Relaxed structures: amorphous SiO2/HfO2 with an oxide layer of 50% Ho and 50% Tc

Each slab has the added oxide between SiO2 below and HfO2 above. Learned potentials melted, quenched and relaxed it. DFT then relaxed only its middle, for up to 12 steps.

A slab (Hf24Ho4O116Si24Tc4), relaxed in r2SCAN:
172
Lattice="10.5 0 0 0 10.5 0 0 0 31" pbc="T T F"
O 6.931 1.698 5.266
O 6.355 4.455 5.496
O 7.755 9.486 5.49
O 8.863 3.273 5.615
O 6.727 7.056 5.765
Si 7.271 3.165 5.91
O 9.401 7.14 5.853
Si 6.895 0.259 6.068
O 0.881 2.665 6.103
O 5.298 10.439 6.07
O 4.234 6.1 6.18
Si 8.002 7.991 6.152
Si 5.842 5.8 6.311
O 1.516 6.285 6.319
O 3.029 1.208 6.688
O 3.01 3.944 6.71
Si 10.006 3.238 6.752
Si 2.876 5.554 6.904
Si 10.464 6.344 6.859
Si 2.219 2.569 7.022
O 10.113 4.796 7.198
Si 4.367 0.51 7.273
O 7.133 3.147 7.523
O 7.339 0.576 7.626
O 8.03 8.326 7.737
O 6.109 5.636 7.898
O 0.78 0.021 8.1
O 9.803 2.257 8.071
O 5.075 1.674 8.176
O 4.183 9.731 8.236
O 10.271 7.116 8.283
Si 6.678 1.872 8.393
O 2.779 5.827 8.504
O 1.797 2.549 8.602
Si 0.535 1.389 8.806
Si 8.895 7.682 8.941
Si 6.311 6.336 9.328
O 5.324 7.605 9.271
O 7.884 6.564 9.583
Si 4.723 9.062 9.559
O 6.98 2.188 9.945
Si 2.697 5.254 9.942
O 9.248 8.652 10.169
O 5.914 9.903 10.273
O 0.418 1.23 10.432
O 3.626 4.1 10.47
O 3.446 8.961 10.54
O 5.776 5.499 10.609
O 2.055 6.196 11.021
Si 4.83 4.597 11.536
Si 6.945 2.371 11.554
Si 9.128 8.693 11.787
Si 0.611 0.636 11.916
Si 6.27 9.96 11.86
O 5.687 3.344 12.021
O 8.336 2.908 12.097
Si 3.301 9.39 12.091
O 2.138 0.028 12.237
O 7.546 8.983 12.16
O 6.718 0.944 12.253
O 10.079 9.916 12.252
O 9.674 7.268 12.4
O 10.144 4.561 12.608
O 3.969 5.493 12.627
Si 2.619 6.456 12.593
O 4.825 9.724 12.613
O 2.923 8.003 12.85
O 0.227 1.903 12.866
Si 9.605 3.084 13.108
Si 10.251 6.02 13.294
O 1.375 6.138 13.547
O 2.901 2.821 13.671
O 6.802 7.273 14.082
O 5.268 1.627 14.524
O 9.217 3.094 14.648
O 9.437 5.992 14.703
O 8.988 8.484 15.132
Tc 3.05 3.079 15.311
Tc 7.925 7.004 15.285
O 4.595 3.821 15.667
O 5.506 9.637 15.676
O 1.834 4.235 15.753
Tc 5.901 0.812 15.853
O 7.653 0.991 16.009
O 7.186 5.507 16.008
O 2.661 1.651 16.222
Ho 9.031 2.808 16.707
O 7.457 7.791 16.856
O 4.875 6.579 16.978
Ho 8.894 9.685 16.999
O 10.153 1.029 17.124
O 5.174 1.4 17.243
Hf 5.625 4.869 17.336
O 1.662 6.381 17.34
Ho 5.353 8.485 17.62
O 7.261 3.6 17.816
O 0.291 3.814 17.842
O 3.451 4.209 17.862
Tc 1.819 4.819 17.878
Ho 1.509 0.442 18.059
O 0.174 9.144 18.125
O 3.452 9.5 18.294
O 7.174 9.661 18.441
O 5.834 5.306 19.319
O 1.56 2.102 19.635
O 1.636 4.948 19.649
O 8.879 2.305 19.832
O 5.619 2.476 19.795
Hf 7.153 3.754 19.883
O 9.007 4.828 19.862
O 1.907 7.477 19.94
O 8.853 7.5 19.871
O 5.362 8.054 19.9
Hf 0.124 8.555 20.023
Hf 0.042 3.544 20.17
Hf 3.394 8.9 20.19
Hf 7.372 8.94 20.272
O 1.54 10.046 20.371
O 9.246 9.937 20.675
O 3.863 0.117 21.102
O 6.867 0.078 21.299
Hf 5.402 6.305 21.256
Hf 2.076 1.263 21.391
Hf 5.34 1.49 21.403
O 3.741 5.246 21.363
Hf 8.9 6.151 21.436
Hf 8.678 1.169 21.461
O 7.07 5.144 21.519
Hf 2.002 6.146 21.493
O 0.234 4.951 21.683
O 0.123 2.17 21.833
O 3.576 2.469 21.943
O 7.175 2.531 21.908
O 0.113 7.563 21.891
O 7.156 7.646 21.89
O 3.607 7.713 21.913
O 1.882 1.236 23.557
O 5.384 1.237 23.556
O 8.88 1.231 23.554
O 1.876 6.485 23.555
O 5.383 6.487 23.552
O 8.885 6.48 23.553
O 1.882 3.762 23.745
O 5.382 3.763 23.743
O 8.882 3.756 23.749
O 1.882 9.011 23.746
O 5.381 9.013 23.744
O 8.883 9.008 23.746
Hf 0.132 2.643 24.038
Hf 3.632 2.646 24.038
Hf 7.131 2.643 24.039
Hf 0.131 7.891 24.039
Hf 3.63 7.897 24.035
Hf 7.131 7.895 24.034
Hf 1.881 5.229 25.137
Hf 5.382 5.23 25.134
Hf 8.882 5.228 25.137
Hf 1.882 10.479 25.139
Hf 5.383 10.48 25.137
Hf 8.882 10.477 25.137
O 0.13 1.268 25.509
O 3.632 1.271 25.509
O 7.132 1.27 25.513
O 0.129 6.519 25.514
O 3.63 6.521 25.505
O 7.131 6.522 25.505
O 0.133 4.078 25.564
O 3.632 4.08 25.563
O 7.129 4.081 25.564
O 0.132 9.328 25.565
O 3.633 9.329 25.565
O 7.131 9.329 25.56

A slab (Hf24Ho4O116Si24Tc4), relaxed in r2SCAN:
172
Lattice="10.5 0 0 0 10.5 0 0 0 31" pbc="T T F"
O 0.493 5.216 5.319
O 2.573 7.153 5.507
O 10.473 7.84 5.762
O 10.097 2.412 5.922
Si 1.056 6.641 5.944
O 5.292 7.533 6.027
O 3.752 9.564 6.059
O 7.954 8.522 6.172
Si 0.107 3.94 6.311
O 7.368 5.939 6.387
Si 3.743 7.962 6.359
O 5.491 1.182 6.525
Si 6.806 7.455 6.642
O 10.063 10.273 6.649
Si 9.496 8.738 6.714
O 2.925 1.389 6.798
Si 4.159 0.345 6.951
Si 9.605 1.288 7.031
O 1.523 3.655 7.015
O 8.011 1.134 7.059
O 6.892 3.44 7.179
O 9.396 4.462 7.249
Si 7.82 4.749 7.412
Si 6.64 1.864 7.456
O 1.114 6.364 7.536
Si 2.595 2.684 7.688
O 3.295 7.754 7.923
O 3.906 3.559 8.008
O 6.683 7.696 8.254
O 9.544 8.254 8.275
O 10.08 1.79 8.525
O 5.128 5.672 8.476
O 4.412 10.347 8.488
Si 2.109 6.927 8.668
O 7.615 5.301 8.93
O 6.284 1.548 9.022
O 2.072 2.208 9.125
Si 4.027 4.717 9.129
Si 6.416 6.373 9.138
O 0.843 10.256 9.248
O 2.722 5.621 9.406
Si 0.087 8.835 9.519
Si 0.731 1.362 9.56
Si 5.208 0.549 9.703
O 1.293 7.784 9.702
O 4.429 4.056 10.55
O 5.714 9.804 10.604
O 6.116 6.616 10.689
O 4.365 1.416 10.762
O 0.315 1.699 11.076
O 0.163 4.634 11.091
O 10.095 8.923 11.072
Si 3.954 2.814 11.455
O 2.382 2.703 11.721
O 8.361 3.421 11.831
Si 5.559 9.658 12.201
Si 5.837 6.763 12.269
Tc 9.82 4.008 12.385
Si 1.335 1.681 12.49
Si 0.487 9.063 12.489
O 4.242 6.844 12.598
O 1.829 8.102 12.591
O 6.442 8.33 12.569
O 1.06 0.072 12.739
O 4.096 9.404 12.848
O 6.259 0.439 12.87
O 4.61 2.988 12.935
O 6.817 5.983 13.226
Si 3.295 8.015 13.279
O 0.294 2.739 13.392
O 9.508 5.319 13.45
O 9.928 8.593 13.582
O 2.469 1.687 13.942
Ho 8.171 7.572 13.909
O 8.18 1.645 14.014
Si 3.919 2.418 14.285
Tc 6.908 0.764 14.621
O 7.294 9.573 14.774
O 5.193 1.493 14.912
O 3.229 7.776 14.893
O 3.462 3.463 15.423
O 7.444 4.086 15.654
O 8.763 6.536 15.785
Ho 1.19 2.264 15.863
O 2.984 0.74 16.187
O 10.144 4.116 16.306
O 7.36 1.082 16.367
Tc 8.64 4.946 16.437
O 10.026 1.142 16.637
Hf 3.403 7.421 16.873
O 4.894 6.229 17.076
O 5.383 9.995 17.087
Tc 4.12 0.549 17.445
Si 8.647 1.002 17.438
Ho 3.937 4.286 17.387
O 4.887 2.111 17.564
O 2.123 2.761 17.738
O 2.277 5.961 17.663
O 3.021 9.25 17.659
O 8.113 5.283 18.065
O 8.384 10.15 18.325
O 8.326 2.315 18.355
O 3.588 0.717 19.255
O 5.879 4.219 19.527
O 0.881 0.821 19.649
O 3.298 4.29 19.553
O 3.369 7.506 19.566
O 0.748 7.664 19.627
O 5.989 7.813 19.576
Ho 2.154 9.416 19.632
Hf 2.026 2.552 19.681
O 0.73 4.19 19.692
Hf 7.018 6.013 19.748
Hf 2.027 5.987 19.766
O 6.365 0.769 19.862
Hf 7.338 9.378 19.875
Hf 7.273 2.7 19.974
O 8.418 7.411 20.16
O 8.24 4.6 20.588
O 8.879 2.234 21.109
O 8.89 9.694 21.094
Hf 4.793 0.712 21.182
Hf 10.204 0.718 21.242
O 3.547 2.382 21.182
Hf 4.564 4.221 21.194
Hf 4.608 7.719 21.163
Hf 10.075 7.86 21.185
Hf 10.027 4.079 21.25
O 3.632 9.532 21.262
O 3.397 5.927 21.469
O 0.497 5.971 21.61
O 6.009 5.989 21.564
O 0.859 2.489 21.695
O 6.033 2.569 21.692
O 6.124 9.423 21.661
O 0.845 9.457 21.683
O 4.889 0.726 23.331
O 10.14 0.723 23.327
O 4.889 4.229 23.333
O 10.141 4.224 23.323
O 4.888 7.726 23.334
O 10.138 7.723 23.324
O 2.169 0.722 23.531
O 7.419 0.722 23.517
O 2.17 4.221 23.527
O 7.419 4.222 23.519
O 2.169 7.724 23.529
O 7.416 7.72 23.525
Hf 1.056 2.472 23.812
Hf 6.304 2.471 23.809
Hf 1.057 5.972 23.809
Hf 6.302 5.97 23.816
Hf 1.056 9.471 23.812
Hf 6.304 9.472 23.811
Hf 3.643 0.722 24.919
Hf 8.89 0.72 24.909
Hf 3.642 4.222 24.92
Hf 8.892 4.219 24.908
Hf 3.642 7.722 24.921
Hf 8.893 7.718 24.91
O 2.497 2.472 25.344
O 4.939 2.475 25.285
O 7.746 2.47 25.332
O 10.187 2.475 25.283
O 2.496 5.973 25.34
O 4.939 5.973 25.295
O 7.747 5.968 25.338
O 10.188 5.969 25.28
O 2.498 9.473 25.343
O 4.941 9.475 25.289
O 7.747 9.473 25.333
O 10.188 9.468 25.283

A slab (Hf24Ho4O116Si24Tc4), relaxed in r2SCAN:
172
Lattice="10.5 0 0 0 10.5 0 0 0 31" pbc="T T F"
O 1.396 0.926 5.314
O 4.021 1.155 5.356
O 2.792 8.955 5.361
O 6.609 2.054 5.51
O 0.823 3.657 5.62
Si 2.76 0.124 5.774
O 9.337 1.757 5.761
O 4.261 6.503 5.811
O 4.731 3.863 5.884
Si 0.438 2.083 6.004
Si 5.057 2.26 6.042
O 1.676 6.366 6.209
Si 2.963 7.455 6.192
O 9.622 5.495 6.421
Si 7.914 2.068 6.515
Si 0.707 5.04 6.558
Si 5.08 5.308 6.609
O 6.716 5.609 6.622
O 8.079 3.522 7.219
Si 8.201 5.135 7.191
O 2.84 0.066 7.394
O 0.707 1.94 7.586
O 7.493 1.018 7.705
O 5.08 1.998 7.655
O 3.342 8.028 7.669
O 5.368 9.921 7.968
O 1.086 4.467 8.07
O 4.499 5.243 8.139
Si 3.788 9.513 8.162
Si 6.01 0.874 8.384
O 8.447 5.785 8.648
Si 0.792 3.009 8.789
O 8.917 8.244 9.441
O 9.807 2.865 9.506
Si 4.625 5.545 9.718
O 3.782 9.456 9.771
O 1.855 2.447 9.864
Si 8.905 6.679 9.919
O 5.997 1.205 9.953
O 8.86 0.303 10.067
O 4.844 7.111 10.079
O 3.266 4.924 10.348
O 6.574 9.106 10.294
Si 8.218 9.353 10.408
O 5.854 4.779 10.479
O 10.36 6.184 10.463
Si 4.989 8.655 10.534
Si 9.311 1.79 10.631
O 7.92 6.72 11.265
Si 6.484 1.598 11.447
Si 1.688 1.914 11.418
O 7.961 2.284 11.375
O 0.059 1.714 11.659
O 2.296 0.524 11.873
Si 2.952 4.618 11.913
Si 5.756 4.313 12.041
Si 0.337 6.165 12.044
O 8.666 9.051 11.957
O 5.523 2.716 12.076
O 4.555 8.97 12.069
O 2.361 3.151 12.254
O 1.847 5.684 12.338
O 6.443 0.332 12.429
O 0.32 7.643 12.635
Si 7.955 7.725 12.603
O 4.371 4.893 12.693
O 9.862 4.991 12.701
O 7.062 4.695 12.89
Ho 1.346 9.489 13.013
Si 5.636 9.599 13.129
O 6.629 8.327 13.283
Si 8.484 5.139 13.527
O 8.427 6.747 13.821
O 10.439 10.473 14.302
O 4.987 10.066 14.495
O 8.562 4.299 14.917
O 2.184 9.259 15.103
O 3.61 2.422 15.718
O 2.985 5.027 15.818
O 0.863 3.252 15.937
O 6.277 7.388 15.91
O 10.015 7.984 15.896
Hf 0.533 9.906 15.966
Ho 3.746 0.048 16.071
Tc 2.493 3.537 16.383
Hf 7.967 3.897 16.712
O 1.641 0.905 16.819
O 8.09 1.937 16.995
O 0.606 5.712 16.988
O 8.267 6.04 16.995
Tc 9.833 6.787 17.103
O 5.23 0.745 17.511
Tc 5.892 7.725 17.494
O 4.475 8.697 17.455
O 9.783 10.315 17.643
Ho 0.001 1.835 17.849
O 6.232 3.681 17.802
O 2.496 3.585 18.189
O 9.294 3.878 18.182
Hf 6.62 1.637 18.313
O 5.52 6.243 18.347
O 7.204 8.517 18.308
O 1.872 9.04 18.276
O 9.938 7.562 18.629
Hf 5.763 4.463 19.623
Ho 9.252 9.514 19.598
O 3.37 0.334 19.699
O 7.637 0.482 19.686
O 0.669 0.375 19.773
O 0.435 2.908 19.855
O 7.558 5.525 19.897
Tc 2.154 9.542 19.854
O 3.856 5.298 19.987
O 0.411 5.453 20.015
O 4.779 2.717 20.121
Hf 2.078 4.269 20.146
O 7.296 3.019 20.164
Hf 9.158 4.144 20.201
O 3.228 8.277 20.493
O 0.793 8.62 20.766
O 5.731 7.832 21.229
O 8.945 7.892 21.156
Hf 3.942 1.443 21.379
Hf 7.632 1.436 21.45
Hf 0.515 1.568 21.447
Hf 4.127 6.677 21.449
O 2.324 2.822 21.52
Hf 0.217 6.824 21.464
Hf 7.359 6.78 21.454
O 9.277 2.734 21.686
O 9.274 0.222 21.842
O 2.203 0.231 21.924
O 5.732 0.623 21.907
O 5.703 5.321 21.866
O 9.185 5.462 21.948
O 2.15 5.761 21.865
O 0.456 1.43 23.559
O 3.966 1.43 23.561
O 7.455 1.431 23.562
O 0.46 6.681 23.559
O 3.964 6.679 23.56
O 7.458 6.681 23.56
O 3.962 4.149 23.75
O 0.46 4.15 23.748
O 7.464 4.151 23.752
O 0.456 9.402 23.762
O 3.959 9.401 23.759
O 7.454 9.4 23.761
Hf 2.208 0.012 24.043
Hf 5.707 0.017 24.048
Hf 9.204 0.014 24.045
Hf 2.212 5.264 24.037
Hf 5.712 5.267 24.037
Hf 9.211 5.265 24.038
Hf 0.458 2.678 25.142
Hf 3.96 2.678 25.144
Hf 7.46 2.679 25.146
Hf 0.456 7.924 25.148
Hf 3.958 7.925 25.148
Hf 7.454 7.925 25.149
O 2.208 1.379 25.515
O 5.708 1.382 25.524
O 9.205 1.379 25.518
O 2.208 6.625 25.515
O 5.709 6.627 25.519
O 9.208 6.627 25.517
O 2.209 3.82 25.561
O 5.71 3.825 25.563
O 9.213 3.823 25.568
O 2.208 9.068 25.571
O 5.705 9.072 25.577
O 9.204 9.069 25.573

A slab (Hf24Ho4O116Si24Tc4), relaxed in r2SCAN:
172
Lattice="10.5 0 0 0 10.5 0 0 0 31" pbc="T T F"
O 1.267 0.123 5.394
O 0.49 7.967 5.498
O 6.557 0.323 5.588
O 2.345 2.781 5.566
O 9.202 10.196 5.635
O 3.813 0.568 5.706
O 9.549 5.747 5.887
Si 2.338 1.19 6.023
O 5.148 8.707 5.995
Si 0.176 9.542 5.966
O 1.743 5.409 6.051
O 7.135 4.186 6.212
O 4.388 4.452 6.279
Si 0.481 6.482 6.284
O 7.004 6.656 6.308
Si 5.132 10.328 6.251
Si 2.765 4.144 6.421
Si 7.849 10.387 6.519
Si 8.097 5.47 6.587
Si 6.256 7.944 6.926
Si 5.749 4.013 7.102
O 7.51 8.94 7.19
O 1.971 1.234 7.607
O 0.181 9.492 7.58
O 5.652 2.505 7.656
O 7.8 0.941 7.781
O 5.297 0.058 7.877
O 0.517 6.892 7.858
O 2.685 3.723 7.991
O 8.501 5.274 8.163
O 5.387 7.601 8.257
Si 6.307 1.23 8.428
O 5.978 4.854 8.493
Si 0.326 8.301 8.648
Si 2.272 2.344 8.737
Si 7.369 5.144 9.304
O 3.112 6.414 9.339
Si 4.401 7.201 9.427
O 9.336 8.361 9.362
O 0.925 2.133 9.659
O 3.458 2.049 9.799
O 1.369 8.577 9.839
O 6.606 1.5 9.983
O 7.306 6.53 10.115
O 9.466 0.362 10.425
O 7.681 3.957 10.35
Si 9.057 9.306 10.642
O 5.115 7.775 10.76
Si 0.327 1.241 10.899
Si 6.776 2.789 11.035
O 7.471 9.046 11.129
O 5.245 3.295 11.248
Si 6.677 7.572 11.151
Si 4.051 2.145 11.312
Si 1.122 8.946 11.426
O 1.375 0.063 11.464
O 4.673 0.727 11.736
O 10.034 8.757 11.813
O 10.419 2.28 12.021
O 1.887 7.824 12.316
O 7.462 2.28 12.383
O 2.465 5.102 12.371
O 3.022 2.585 12.504
O 6.732 6.933 12.614
Ho 6.413 0.278 12.695
O 0.046 5.806 12.803
Si 1.546 6.339 12.937
Ho 9.896 3.785 13.289
Si 2.629 3.837 13.419
O 5.683 9.074 13.765
Si 6.054 7.576 13.951
O 1.288 3.558 14.315
O 3.767 4.325 14.5
O 2.144 6.423 14.501
O 4.927 6.627 14.525
O 5.49 1.532 14.598
O 7.957 10.477 14.608
O 0.708 9.932 14.847
O 7.368 7.466 15.006
O 9.546 2.241 15.074
Si 3.616 5.866 15.086
O 9.45 5.428 15.162
O 3.232 9.019 15.542
O 2.999 1.738 15.618
Tc 8.502 1.062 15.798
Tc 8.176 6.213 16.002
Tc 4.636 1.747 16.073
Tc 1.678 9.325 16.102
O 7.008 5.079 16.41
O 7.17 1.822 16.503
O 3.446 6 16.66
O 1.004 7.848 16.727
Ho 0.974 2.242 16.76
O 4.885 3.157 17.04
O 9.392 0.304 17.065
Ho 1.309 5.559 17.122
O 4.769 0.423 17.192
O 10.055 3.847 17.245
O 1.792 0.093 17.306
O 8.858 7.121 17.293
O 2.28 3.668 17.544
O 0.287 1.801 18.863
Hf 3.785 3.943 18.909
O 5.151 5.531 18.986
O 0.058 5.705 18.976
O 5.25 8.822 19.001
O 8.198 2 19.102
Hf 9.395 3.773 19.119
O 2.604 5.711 19.055
O 2.75 8.838 19.088
O 8.029 9.032 19.111
O 10.489 8.967 19.113
O 3.208 1.886 19.169
O 8.055 5.412 19.161
Hf 3.973 10.482 19.219
Hf 9.4 0.206 19.415
Hf 4.09 7.204 19.468
Hf 9.275 7.297 19.473
O 5.547 3.432 20.143
O 5.583 0.381 20.381
Hf 1.571 1.972 20.496
Hf 6.595 5.338 20.496
Hf 6.647 8.966 20.531
Hf 6.85 2.004 20.615
O 0.287 3.699 20.608
Hf 1.34 5.512 20.633
Hf 1.386 8.959 20.611
O 0.317 0.281 20.859
O 2.807 3.813 20.877
O 0.226 7.243 20.948
O 5.539 7.166 20.871
O 2.83 0.134 20.987
O 8.077 0.209 21.049
O 8.008 7.255 21.034
O 7.984 3.726 21.079
O 2.795 7.215 21.084
O 1.643 1.971 22.695
O 6.889 1.977 22.701
O 1.635 5.475 22.699
O 6.887 5.471 22.686
O 1.636 8.965 22.701
O 6.89 8.966 22.694
O 4.167 1.969 22.894
O 9.416 1.973 22.889
O 4.161 5.471 22.888
O 9.414 5.473 22.898
O 4.164 8.969 22.889
O 9.415 8.974 22.902
Hf 3.052 0.219 23.18
Hf 8.303 0.223 23.185
Hf 3.051 3.72 23.178
Hf 8.3 3.723 23.179
Hf 3.046 7.22 23.183
Hf 8.302 7.222 23.179
Hf 0.387 1.973 24.278
Hf 5.635 1.97 24.284
Hf 0.385 5.472 24.287
Hf 5.637 5.47 24.271
Hf 0.387 8.971 24.288
Hf 5.636 8.967 24.276
O 6.928 7.217 24.647
O 1.68 0.222 24.651
O 4.489 0.218 24.707
O 6.929 0.22 24.652
O 9.74 0.229 24.713
O 1.68 3.724 24.651
O 4.489 3.721 24.705
O 6.93 3.727 24.651
O 9.738 3.721 24.708
O 1.679 7.223 24.661
O 4.489 7.22 24.703
O 9.737 7.223 24.713

A slab (Hf24Ho4O116Si24Tc4), relaxed in r2SCAN:
172
Lattice="10.5 0 0 0 10.5 0 0 0 31" pbc="T T F"
O 7.506 3.908 5.272
O 10.264 2.8 5.55
O 5.923 6.235 5.462
Si 6.281 4.722 6.034
Si 8.931 3.667 6.059
O 4.933 3.802 6.106
O 3.517 6.931 6.091
O 5.306 8.948 6.104
O 1.143 0.468 6.18
O 2.437 2.69 6.186
Si 5.055 7.336 6.328
O 4.754 1.205 6.398
O 9.44 5.187 6.369
Si 0.943 2.064 6.465
O 1.452 8.335 6.586
Si 3.985 2.627 6.735
O 1.377 5.684 6.911
Si 2.263 7.018 7.094
Si 4.836 10.209 7.063
Si 1.723 9.815 7.165
O 8.547 2.899 7.441
O 6.855 5.044 7.523
O 3.308 9.922 7.49
Si 10.419 5.594 7.59
O 5.298 7.05 7.915
O 0.447 2.175 8.035
O 3.798 2.827 8.339
O 10.167 6.987 8.366
O 5.816 10.239 8.368
Si 6.586 6.3 8.507
Si 9.658 3 8.62
O 7.691 7.498 8.572
O 1.031 9.946 8.587
O 2.628 7.058 8.675
O 10.247 4.505 8.772
Si 9.069 7.571 9.355
O 9.409 9.049 9.762
Si 6.062 0.171 9.935
Si 3.68 2.169 9.861
O 8.979 2.462 9.932
O 2.577 0.979 9.984
O 6.66 5.648 10.003
Si 1.375 10.423 10.058
O 5.146 1.506 10.206
O 7.635 0.32 10.332
Si 2.409 7.463 10.261
O 1.825 8.994 10.72
O 0.03 0.467 10.804
O 8.939 6.753 10.778
O 5.583 9.441 10.876
Si 9.036 10.179 10.891
O 3.143 3.244 10.977
O 1.295 6.605 10.98
O 3.859 7.529 11.025
Si 7.779 5.654 11.185
O 0.453 3.378 11.25
Si 9.389 2.982 11.417
O 8.486 4.302 11.581
Si 4.644 8.656 11.894
Si 1.868 3.267 12.037
Ho 0.135 7.824 12.298
O 9.077 9.422 12.296
O 7.116 6.132 12.537
O 9.085 1.92 12.555
O 3.707 9.762 12.671
O 1.89 4.649 12.94
O 1.784 1.995 13.013
O 5.396 7.918 13.128
O 1.058 9.644 13.418
Si 2.585 9.333 13.746
Ho 0.046 1.081 13.804
Si 6.448 6.854 13.792
O 6.879 10.221 13.754
O 2.645 7.722 13.889
O 10.411 6.428 13.966
Si 0.833 5.081 14.138
O 10.443 3.791 14.612
O 5.519 5.77 14.644
O 7.531 7.363 14.893
Hf 3.585 6.31 14.99
O 1.911 5.417 15.321
O 2.869 9.95 15.29
Tc 7.136 10.357 15.392
O 8.911 9.752 15.542
O 6.896 1.571 15.588
O 10.453 1.497 16.032
Ho 9.27 7.467 16.012
O 5.888 9.456 16.124
O 3.721 7.845 16.343
O 0.735 9.157 16.405
Hf 10.136 3.506 16.562
O 8.075 3.831 16.645
O 4.079 5.412 16.725
Tc 2.462 8.983 16.824
Ho 6.339 5.232 16.869
O 10.19 5.649 16.87
O 5.394 3.202 17.339
Hf 9.788 0.177 17.429
O 7.845 0.363 17.544
O 1.54 3.864 17.486
Hf 7.202 2.248 17.651
O 7.685 6.767 17.714
Hf 3.622 3.981 17.968
O 1.839 7.607 17.989
O 9.188 8.603 18.01
O 9.389 2.215 18.189
O 2.92 9.946 18.172
Hf 0.967 5.706 18.376
O 5.707 0.891 18.801
O 5.487 5.268 18.989
O 3.384 2.264 19.242
Tc 7.943 7.9 19.216
O 6.46 8.644 19.2
O 0.361 10.203 19.185
O 2.729 5.152 19.33
O 7.268 3.35 19.435
O 10.121 4.704 19.525
Hf 1.859 8.738 19.936
Tc 4.626 1.329 20.046
O 0.551 7.101 20.074
Hf 9.208 2.847 20.166
O 7.839 6.325 20.304
O 8.773 8.791 20.543
Hf 6.482 4.806 20.568
O 8.421 1.079 20.681
O 3.261 7.616 20.694
O 3.951 10.421 20.771
O 0.351 2.017 20.852
Hf 10.143 0.238 21.057
O 5.46 2.409 21.064
Hf 3.034 5.756 21.213
Hf 9.933 5.817 21.196
O 8.493 4.276 21.608
O 4.708 4.741 21.6
O 1.182 9.426 21.638
O 1.207 4.933 21.681
O 2.985 0.46 23.308
O 6.486 0.464 23.308
O 9.986 0.459 23.309
O 2.984 5.707 23.292
O 6.482 5.711 23.292
O 9.988 5.708 23.295
O 2.985 3.178 23.493
O 6.487 3.182 23.495
O 9.989 3.178 23.491
O 2.985 8.432 23.5
O 6.487 8.436 23.503
O 9.985 8.432 23.499
Hf 1.238 4.294 23.774
Hf 4.735 4.294 23.774
Hf 8.239 4.294 23.772
Hf 1.235 9.546 23.791
Hf 4.735 9.546 23.79
Hf 8.237 9.548 23.793
Hf 2.986 1.709 24.891
Hf 6.487 1.712 24.89
Hf 9.988 1.712 24.89
Hf 2.984 6.953 24.881
Hf 6.485 6.954 24.881
Hf 9.985 6.956 24.883
O 4.734 5.657 25.249
O 8.234 5.659 25.245
O 1.239 0.413 25.267
O 4.737 0.412 25.266
O 8.237 0.414 25.267
O 1.236 2.856 25.309
O 4.735 2.855 25.307
O 8.239 2.857 25.305
O 1.239 5.658 25.251
O 1.233 8.1 25.313
O 4.734 8.098 25.311
O 8.236 8.1 25.314
